Relaxed structures from a DFT study of O on N's site at the threading mixed (a+c) dislocation in AlN (P63mc)

They can include metastable forms and reference structures, such as a clean host or a free molecule. Learned potentials proposed many of the starting structures, and made any amorphous part.

The defect in the dipole's cell (Al336N335O, charge +1), relaxed in r2SCAN:
672
Lattice="18.421 -18.8895 1.8583 18.7425 18.8895 -2.6399 0 0 9.9566" pbc="T T T"
N 13.557 11.779 -1.664
N 22.895 11.656 -1.552
N 16.717 11.737 -1.455
Al 27.484 7.235 -1.423
N 19.836 11.695 -1.423
Al 25.937 9.855 -1.28
N 21.561 14.375 -1.28
N 15.333 14.494 -1.325
N 18.48 14.416 -1.234
Al 26.066 4.578 -1.059
Al 24.433 7.208 -1.091
Al 13.507 9.921 -1.119
Al 15.114 7.194 -0.989
Al 22.877 9.872 -1.006
Al 24.463 12.521 -1.026
N 17.307 17.15 -0.951
N 20.39 17.097 -0.971
Al 23.034 4.519 -0.852
Al 18.262 7.209 -0.882
Al 21.368 7.2 -0.916
Al 16.664 9.911 -0.927
Al 19.792 9.891 -0.89
Al 15.161 12.643 -0.897
Al 27.897 2.025 -0.78
Al 16.834 4.51 -0.797
Al 19.957 4.516 -0.774
Al 18.313 12.596 -0.782
Al 21.412 12.569 -0.822
Al 31.41 1.228 -0.664
Al 24.845 1.85 -0.687
Al 34.498 0.985 -0.639
Al 18.678 1.816 -0.584
Al 21.765 1.819 -0.612
Al 16.981 15.332 -0.574
Al 20.081 15.284 -0.569
Al 29.581 -0.511 -0.547
Al 26.66 -0.811 -0.413
N 31.865 4.67 -0.323
Al 18.91 18.011 -0.267
Al 9.44 0.452 -0.074
Al 33.409 3.701 -0.103
N 7.097 4.419 -0.014
N 30.474 -4.309 0.132
Al 28.668 -3.465 0.11
Al 6.553 0.779 0.054
Al 3.497 0.868 0.063
Al 27.193 -6.239 0.18
Al 13.177 -3.686 0.226
N 28.969 4.647 0.309
N 8.838 7.108 0.308
Al 5.432 3.539 0.388
N 10.375 4.275 0.483
N 27.433 7.252 0.456
N 10.408 9.925 0.475
Al 30.368 -6.188 0.644
N 8.716 -4.67 0.624
Al 8.621 3.433 0.603
N 25.895 9.882 0.604
Al 11.766 -6.376 0.698
Al 30.541 3.899 0.714
Al 7.196 6.21 0.703
N 11.966 7.122 0.665
N 7.171 -7.278 0.782
N 26.05 4.558 0.821
N 24.411 7.21 0.796
N 13.524 9.944 0.795
N 32.643 -1.602 0.936
Al 29.011 6.407 0.87
N 15.127 7.191 0.923
N 22.849 9.888 0.886
N 24.41 12.561 0.861
Al 10.255 -9.023 0.964
Al 10.271 -3.88 0.99
N 13.677 4.413 0.967
N 23.042 4.506 1.04
Al 10.361 6.124 1.05
N 18.269 7.206 1.021
N 21.364 7.199 0.98
Al 27.469 9.009 1.028
N 16.666 9.922 0.979
N 19.78 9.903 1.009
N 15.159 12.663 1.007
N 27.944 1.951 1.101
N 16.854 4.493 1.11
N 19.973 4.504 1.126
N 18.288 12.617 1.12
N 21.373 12.596 1.074
Al 8.744 -6.417 1.193
N 5.821 -4.577 1.161
Al 32.273 -3.418 1.164
N 31.435 1.35 1.231
N 24.87 1.823 1.21
Al 11.935 8.97 1.217
N 29.55 -0.551 1.325
N 34.501 1.026 1.266
N 12.501 1.612 1.328
N 15.605 1.762 1.312
N 18.7 1.799 1.318
N 21.789 1.8 1.288
Al 25.979 6.347 1.295
N 20.02 15.319 1.33
N 16.915 15.352 1.326
Al 27.616 3.743 1.374
Al 13.556 6.255 1.426
Al 24.408 8.985 1.362
Al 13.526 11.772 1.405
N 7.793 -1.97 1.494
N 20.519 -0.909 1.522
N 23.601 -0.9 1.502
N 26.664 -0.839 1.477
Al 12.16 3.438 1.543
Al 22.927 6.305 1.536
Al 15.083 9.015 1.477
Al 22.913 11.651 1.537
N 4.725 -1.836 1.603
N 11.319 -1.331 1.628
N 14.351 -0.997 1.63
N 17.436 -0.92 1.562
Al 34.271 -0.801 1.624
Al 24.611 3.634 1.627
Al 16.716 6.31 1.602
Al 19.84 6.308 1.633
Al 18.227 9.007 1.589
Al 21.335 8.987 1.552
Al 16.703 11.718 1.616
N 18.853 18.048 1.63
N 22.323 -14.386 1.71
N 19.205 -14.341 1.723
Al 7.384 -3.751 1.722
N 19.239 -3.616 1.745
N 22.336 -3.618 1.721
Al 15.32 3.58 1.718
Al 21.547 3.61 1.744
Al 19.835 11.683 1.657
Al 15.28 14.445 1.728
N 25.466 -3.594 1.771
Al 31.307 -0.525 1.756
N 9.412 0.485 1.789
Al 18.45 3.611 1.772
N 33.384 3.775 1.767
Al 18.455 14.388 1.837
Al 21.547 14.354 1.803
Al 18.844 -17.978 1.948
N 16.148 -14.277 1.877
N 20.932 -11.687 1.868
N 24.081 -11.732 1.93
N 22.549 -9.019 1.93
N 20.938 -6.319 1.868
N 24.064 -6.321 1.906
N 16.171 -3.637 1.856
N 6.56 0.819 1.943
Al 23.369 0.92 1.924
Al 26.472 1.001 1.854
Al 29.587 1.393 1.9
N 17.833 -11.649 1.964
N 19.429 -8.994 1.951
N 17.841 -6.312 1.952
Al 4.398 -3.645 1.979
N 28.64 -3.472 2.005
Al 14.126 0.831 2.007
N 3.513 0.896 1.961
Al 17.195 0.895 1.986
Al 20.278 0.905 1.966
Al 33.04 1.994 2.028
N 16.34 -8.984 2.121
N 25.696 -9.022 2.057
N 27.217 -6.261 2.087
N 13.151 -3.761 2.093
Al 17.287 17.118 2.119
Al 20.366 17.071 2.104
Al 20.732 -15.296 2.212
N 14.765 -11.614 2.234
N 14.777 -6.345 2.175
Al 19.012 -1.804 2.2
Al 22.092 -1.799 2.17
Al 25.183 -1.76 2.17
Al 28.275 -1.618 2.174
Al 11.172 0.521 2.175
Al 17.663 -15.259 2.291
Al 15.944 -1.827 2.276
Al 9.487 -1.491 2.33
Al 6.345 -1.018 2.277
Al 3.245 -0.924 2.336
N 5.454 3.575 2.295
Al 19.373 -12.582 2.445
Al 22.474 -12.616 2.422
N 13.266 -8.978 2.436
Al 17.735 -4.509 2.444
Al 20.805 -4.508 2.367
Al 23.917 -4.497 2.381
Al 12.897 -1.971 2.389
Al 20.981 -9.903 2.506
Al 19.401 -7.202 2.516
Al 22.501 -7.212 2.487
N 30.408 -6.15 2.535
Al 27.079 -4.417 2.518
N 8.637 3.441 2.494
N 30.411 3.699 2.479
Al 16.316 -12.539 2.631
Al 17.898 -9.882 2.61
Al 24.103 -9.928 2.554
Al 25.64 -7.194 2.595
N 11.714 -6.346 2.577
Al 14.716 -4.555 2.644
Al 8.193 1.594 2.649
N 7.226 6.231 2.612
N 11.724 -11.602 2.652
Al 16.342 -7.206 2.683
Al 5.112 1.744 2.656
Al 2.031 1.802 2.66
N 28.956 6.362 2.75
Al 27.243 -9.945 2.758
N 10.204 -8.999 2.845
N 10.144 -3.661 2.761
Al 31.959 4.601 2.793
Al 14.838 -9.859 2.867
Al 28.786 -7.126 2.895
N 27.423 8.981 2.912
Al 13.294 -12.485 3.022
Al 13.295 -7.212 2.999
N 32.169 -3.457 3.033
Al 7.101 4.378 3.049
N 10.417 6.131 2.972
N 8.688 -6.363 3.072
Al 11.703 -4.557 3.094
Al 30.426 -4.308 3.112
N 11.968 8.969 3.133
N 27.52 3.669 3.239
N 25.927 6.312 3.182
Al 11.787 -9.856 3.252
N 13.582 6.246 3.337
N 24.37 8.967 3.251
N 13.53 11.81 3.321
Al 10.262 -7.25 3.44
N 12.139 3.451 3.434
Al 29.083 4.621 3.423
N 22.887 6.281 3.43
Al 8.807 7.092 3.369
N 15.092 9.024 3.386
N 21.313 8.982 3.447
N 22.894 11.656 3.427
N 34.22 -0.774 3.514
N 24.548 3.594 3.518
N 16.709 6.301 3.506
N 19.815 6.293 3.532
N 18.22 9.011 3.492
Al 10.375 9.918 3.539
N 16.707 11.743 3.526
N 7.281 -3.665 3.588
N 31.284 -0.55 3.628
N 15.298 3.562 3.624
N 21.5 3.579 3.643
Al 10.417 4.297 3.566
Al 27.483 7.238 3.555
N 19.833 11.696 3.556
N 15.304 14.502 3.646
Al 8.835 -4.627 3.742
N 18.415 3.587 3.676
Al 11.945 7.125 3.724
Al 25.936 9.856 3.698
N 18.475 14.416 3.74
N 21.56 14.376 3.697
N 18.855 -17.95 3.849
N 23.32 0.882 3.825
N 26.42 0.961 3.756
N 29.535 1.318 3.79
Al 13.496 9.941 3.843
Al 7.219 -7.258 3.88
N 4.324 -3.599 3.871
N 14.098 0.798 3.902
N 17.158 0.862 3.885
N 20.235 0.872 3.867
N 33.022 2.04 3.91
Al 26.063 4.582 3.919
Al 24.432 7.21 3.887
Al 32.629 -1.66 3.996
N 11.152 0.553 4.05
Al 13.653 4.451 4.028
Al 15.111 7.2 3.986
Al 16.659 9.915 4.048
Al 22.876 9.872 3.972
Al 24.462 12.522 3.952
N 20.388 17.097 4.006
N 17.302 17.153 4.023
N 20.748 -15.27 4.114
N 18.969 -1.838 4.099
N 22.051 -1.833 4.07
N 25.142 -1.795 4.072
N 28.218 -1.657 4.064
Al 23.031 4.522 4.126
Al 18.26 7.211 4.095
Al 21.366 7.201 4.062
Al 19.79 9.892 4.088
Al 15.145 12.653 4.07
N 17.666 -15.23 4.186
N 15.901 -1.866 4.172
N 9.427 -1.382 4.232
N 6.283 -0.963 4.179
N 3.185 -0.879 4.236
Al 27.889 2.032 4.191
Al 16.833 4.512 4.18
Al 19.955 4.517 4.204
Al 18.309 12.597 4.194
Al 21.411 12.569 4.155
N 19.372 -12.563 4.342
N 22.487 -12.592 4.325
Al 5.835 -4.598 4.259
N 17.692 -4.538 4.338
N 20.772 -4.532 4.266
N 23.891 -4.52 4.287
N 12.877 -2.026 4.268
Al 34.489 0.981 4.337
Al 31.404 1.233 4.306
Al 24.835 1.859 4.287
N 20.977 -9.895 4.406
N 19.377 -7.211 4.412
N 22.494 -7.219 4.391
N 27.047 -4.447 4.419
Al 29.561 -0.487 4.448
Al 12.501 1.675 4.398
Al 15.587 1.79 4.386
Al 18.675 1.817 4.394
Al 21.76 1.821 4.366
Al 16.981 15.336 4.39
Al 20.08 15.284 4.406
N 16.299 -12.518 4.518
N 17.877 -9.875 4.502
N 24.118 -9.92 4.462
N 25.652 -7.202 4.509
N 14.654 -4.591 4.528
N 8.14 1.66 4.54
Al 17.373 -17.039 4.574
N 16.299 -7.22 4.572
Al 7.74 -2.044 4.593
Al 17.416 -0.897 4.64
Al 20.491 -0.889 4.6
Al 23.564 -0.873 4.578
Al 26.618 -0.774 4.561
N 1.982 1.843 4.559
N 5.068 1.792 4.555
N 27.275 -9.947 4.676
Al 4.696 -1.868 4.681
Al 11.289 -1.213 4.723
Al 14.335 -0.956 4.706
N 31.873 4.676 4.657
Al 18.909 18.011 4.71
Al 19.244 -14.373 4.805
Al 22.346 -14.415 4.784
N 14.799 -9.867 4.753
N 28.82 -7.127 4.811
Al 19.22 -3.598 4.824
Al 22.301 -3.598 4.795
Al 25.403 -3.556 4.843
N 13.248 -12.509 4.9
Al 20.946 -11.699 4.947
N 13.238 -7.24 4.883
Al 20.925 -6.306 4.945
Al 16.168 -3.611 4.941
Al 9.439 0.452 4.905
Al 33.411 3.7 4.877
Al 16.21 -14.314 4.969
Al 24.075 -11.745 4.999
Al 19.438 -8.992 5.033
Al 22.541 -9.017 5.004
Al 17.844 -6.299 5.036
Al 24.036 -6.303 4.978
N 11.618 -4.637 4.962
N 30.246 -4.257 5
Al 28.522 -3.395 4.951
Al 6.551 0.779 5.032
Al 3.495 0.868 5.041
N 7.098 4.421 4.965
Al 17.869 -11.662 5.051
N 11.74 -9.881 5.133
Al 25.672 -9.022 5.124
Al 16.368 -8.982 5.209
Al 27.172 -6.234 5.151
Al 13.176 -3.686 5.205
Al 14.822 -11.634 5.327
N 10.204 -7.282 5.319
Al 14.797 -6.325 5.269
N 28.969 4.654 5.285
N 8.839 7.114 5.288
Al 5.431 3.539 5.366
N 27.433 7.254 5.435
Al 13.31 -8.988 5.531
Al 30.335 -6.095 5.548
N 10.374 4.276 5.461
N 10.414 9.945 5.458
N 8.716 -4.669 5.603
Al 8.62 3.434 5.582
N 11.965 7.123 5.643
N 25.895 9.882 5.583
Al 11.766 -6.376 5.676
Al 30.541 3.908 5.68
Al 7.197 6.212 5.681
Al 11.785 -11.627 5.75
N 7.171 -7.277 5.76
N 26.049 4.56 5.799
Al 29.011 6.411 5.849
N 24.411 7.211 5.774
N 13.53 9.928 5.762
N 24.412 12.561 5.839
Al 10.255 -9.022 5.942
N 32.633 -1.588 5.909
N 13.677 4.412 5.945
N 15.128 7.187 5.899
N 22.85 9.888 5.864
Al 10.271 -3.879 5.968
N 23.039 4.509 6.018
Al 10.361 6.125 6.028
N 18.269 7.205 5.999
N 21.363 7.2 5.958
Al 27.469 9.01 6.007
N 16.667 9.919 5.956
N 19.78 9.902 5.987
N 15.169 12.668 5.99
N 5.821 -4.577 6.139
Al 32.283 -3.387 6.139
N 27.943 1.957 6.076
N 16.853 4.492 6.088
N 19.971 4.504 6.104
N 18.294 12.618 6.098
N 21.376 12.596 6.052
Al 8.744 -6.417 6.171
N 34.5 1.028 6.242
N 31.434 1.351 6.204
N 24.86 1.834 6.187
Al 11.936 8.968 6.193
N 29.545 -0.549 6.318
N 12.5 1.612 6.306
N 15.604 1.761 6.29
N 18.698 1.799 6.296
N 21.784 1.803 6.266
Al 27.617 3.75 6.35
Al 25.979 6.349 6.274
Al 24.409 8.985 6.341
N 20.035 15.32 6.307
N 16.964 15.361 6.296
Al 13.556 6.254 6.404
Al 13.568 11.716 6.379
N 17.324 -17.001 6.471
N 7.793 -1.969 6.472
N 17.433 -0.92 6.54
N 20.512 -0.908 6.501
N 23.581 -0.893 6.477
N 26.611 -0.791 6.453
Al 12.16 3.437 6.521
Al 22.926 6.307 6.515
Al 15.089 9.002 6.455
Al 21.335 8.987 6.53
Al 22.914 11.65 6.516
N 4.724 -1.836 6.581
N 11.318 -1.332 6.606
N 14.349 -0.997 6.608
Al 34.271 -0.796 6.598
Al 24.608 3.641 6.607
Al 16.717 6.307 6.58
Al 19.84 6.308 6.611
Al 18.229 9.005 6.567
Al 16.717 11.709 6.595
Al 19.839 11.681 6.635
N 18.865 18.051 6.608
N 22.324 -14.385 6.688
N 19.205 -14.341 6.702
Al 7.383 -3.751 6.7
N 19.234 -3.616 6.724
N 22.319 -3.616 6.699
O 28.245 -3.288 6.73
Al 31.304 -0.515 6.736
Al 15.32 3.579 6.696
Al 21.545 3.611 6.723
N 33.383 3.773 6.747
Al 15.39 14.441 6.728
N 20.932 -11.687 6.847
N 20.936 -6.319 6.846
N 16.169 -3.637 6.834
N 25.408 -3.578 6.753
N 9.412 0.485 6.767
Al 26.46 1.032 6.841
Al 18.449 3.61 6.751
Al 18.483 14.387 6.819
Al 21.556 14.354 6.782
Al 18.839 -17.98 6.926
N 16.148 -14.277 6.855
N 24.083 -11.729 6.909
N 17.833 -11.649 6.942
N 19.429 -8.995 6.93
N 22.55 -9.018 6.909
N 17.84 -6.312 6.931
N 24.062 -6.316 6.885
N 6.559 0.819 6.921
N 3.512 0.896 6.939
Al 20.276 0.906 6.945
Al 23.363 0.925 6.902
Al 29.599 1.432 6.889
N 25.701 -9.011 7.036
Al 4.397 -3.645 6.957
Al 14.125 0.831 6.985
Al 17.193 0.895 6.964
Al 33.039 1.992 7.006
N 16.341 -8.984 7.099
N 27.227 -6.215 7.065
N 13.15 -3.761 7.071
Al 22.083 -1.797 7.149
Al 25.156 -1.744 7.15
Al 28.206 -1.536 7.117
Al 17.308 17.123 7.103
Al 20.375 17.072 7.083
Al 20.732 -15.296 7.19
N 14.767 -11.612 7.212
N 14.777 -6.345 7.153
Al 19.008 -1.804 7.179
Al 11.172 0.521 7.153
Al 17.662 -15.26 7.269
Al 20.797 -4.509 7.346
Al 15.942 -1.828 7.255
Al 9.486 -1.491 7.308
Al 6.344 -1.018 7.255
Al 3.245 -0.924 7.314
N 5.454 3.575 7.273
Al 19.373 -12.582 7.424
Al 22.475 -12.614 7.401
N 13.266 -8.977 7.415
Al 17.732 -4.51 7.423
Al 23.891 -4.494 7.366
Al 12.897 -1.971 7.368
N 30.405 3.683 7.446
Al 20.982 -9.903 7.485
Al 24.106 -9.924 7.532
Al 19.401 -7.203 7.495
Al 22.502 -7.213 7.465
N 30.454 -6.12 7.501
Al 27.002 -4.382 7.481
N 8.637 3.441 7.473
Al 16.317 -12.539 7.609
N 11.725 -11.6 7.63
Al 17.899 -9.882 7.588
Al 25.646 -7.182 7.57
N 11.714 -6.346 7.555
Al 14.715 -4.555 7.623
Al 8.193 1.594 7.628
Al 5.112 1.744 7.634
Al 2.03 1.802 7.637
N 7.227 6.232 7.591
Al 27.247 -9.937 7.736
Al 16.342 -7.207 7.661
N 10.144 -3.661 7.739
N 28.957 6.356 7.729
Al 14.839 -9.858 7.846
N 10.204 -8.998 7.823
Al 31.954 4.593 7.769
Al 28.802 -7.099 7.865
N 27.423 8.979 7.89
Al 13.297 -12.481 8.001
Al 13.295 -7.212 7.978
N 32.301 -3.433 8.023
Al 7.101 4.378 8.027
N 10.418 6.13 7.95
N 8.688 -6.363 8.05
Al 11.703 -4.557 8.072
N 11.975 8.966 8.11
Al 11.788 -9.855 8.23
N 27.522 3.661 8.217
N 25.929 6.309 8.16
N 24.371 8.966 8.229
N 13.583 6.244 8.315
Al 8.807 7.091 8.347
Al 10.262 -7.25 8.418
Al 30.885 -4.528 8.351
N 12.14 3.451 8.413
Al 29.085 4.615 8.404
N 22.889 6.279 8.409
N 15.099 9.015 8.365
N 21.315 8.981 8.426
N 34.245 -0.767 8.491
N 24.551 3.589 8.499
Al 10.417 4.296 8.545
N 16.712 6.298 8.485
N 19.816 6.292 8.511
N 18.224 9.008 8.47
Al 10.38 9.91 8.515
N 7.283 -3.665 8.566
N 31.308 -0.556 8.606
N 15.299 3.561 8.603
N 21.502 3.578 8.622
Al 8.836 -4.627 8.72
N 26.436 0.946 8.746
N 18.417 3.586 8.655
Al 11.947 7.122 8.704
N 18.854 -17.95 8.827
N 4.33 -3.599 8.848
N 20.238 0.871 8.846
N 23.327 0.879 8.804
N 29.543 1.308 8.773
Al 7.22 -7.258 8.858
N 14.099 0.797 8.881
N 17.16 0.862 8.864
N 33.025 2.038 8.889
N 28.274 -1.727 9.005
Al 32.67 -1.635 8.997
N 11.153 0.552 9.028
Al 13.654 4.45 9.007
N 20.748 -15.269 9.092
N 18.973 -1.838 9.078
N 22.062 -1.833 9.051
N 25.163 -1.798 9.053
N 17.665 -15.229 9.164
Al 5.838 -4.599 9.237
N 20.781 -4.531 9.246
N 12.878 -2.026 9.247
N 15.903 -1.866 9.151
N 9.428 -1.383 9.21
N 6.286 -0.963 9.157
N 3.19 -0.878 9.214
N 19.372 -12.562 9.32
N 22.488 -12.591 9.303
N 17.695 -4.538 9.317
N 23.918 -4.516 9.273
N 20.979 -9.894 9.384
N 24.121 -9.917 9.44
N 19.379 -7.21 9.391
N 22.5 -7.217 9.369
N 27.144 -4.425 9.394
Al 12.501 1.674 9.377
Al 15.588 1.79 9.365
N 16.298 -12.518 9.496
N 17.878 -9.875 9.48
N 25.668 -7.193 9.483
N 14.655 -4.591 9.507
N 8.141 1.66 9.518
N 1.985 1.844 9.537
N 5.07 1.792 9.533
Al 17.372 -17.038 9.551
N 16.3 -7.221 9.55
Al 7.742 -2.044 9.571
Al 17.418 -0.897 9.618
Al 20.497 -0.891 9.579
Al 23.579 -0.876 9.56
N 14.798 -9.868 9.732
N 27.279 -9.945 9.652
Al 4.699 -1.868 9.659
Al 11.29 -1.213 9.702
Al 14.336 -0.956 9.684
Al 19.244 -14.372 9.784
Al 22.346 -14.415 9.762
N 28.847 -7.123 9.78
Al 19.224 -3.599 9.803
Al 22.315 -3.598 9.776
Al 25.446 -3.555 9.827
Al 16.209 -14.314 9.948
N 13.246 -12.514 9.879
Al 20.946 -11.699 9.925
N 13.238 -7.241 9.862
Al 20.928 -6.306 9.924
N 11.618 -4.637 9.94
Al 16.17 -3.611 9.92
Al 17.868 -11.662 10.029
Al 24.076 -11.744 9.977
Al 19.439 -8.992 10.011
Al 22.543 -9.016 9.983
Al 17.845 -6.299 10.014
Al 24.044 -6.303 9.958
N 11.74 -9.883 10.112
Al 25.676 -9.02 10.103
Al 16.367 -8.982 10.188
Al 14.798 -6.325 10.248
Al 14.82 -11.636 10.306
N 10.204 -7.283 10.297
Al 13.31 -8.989 10.509
Al 11.785 -11.628 10.73
N 17.329 -16.998 11.449
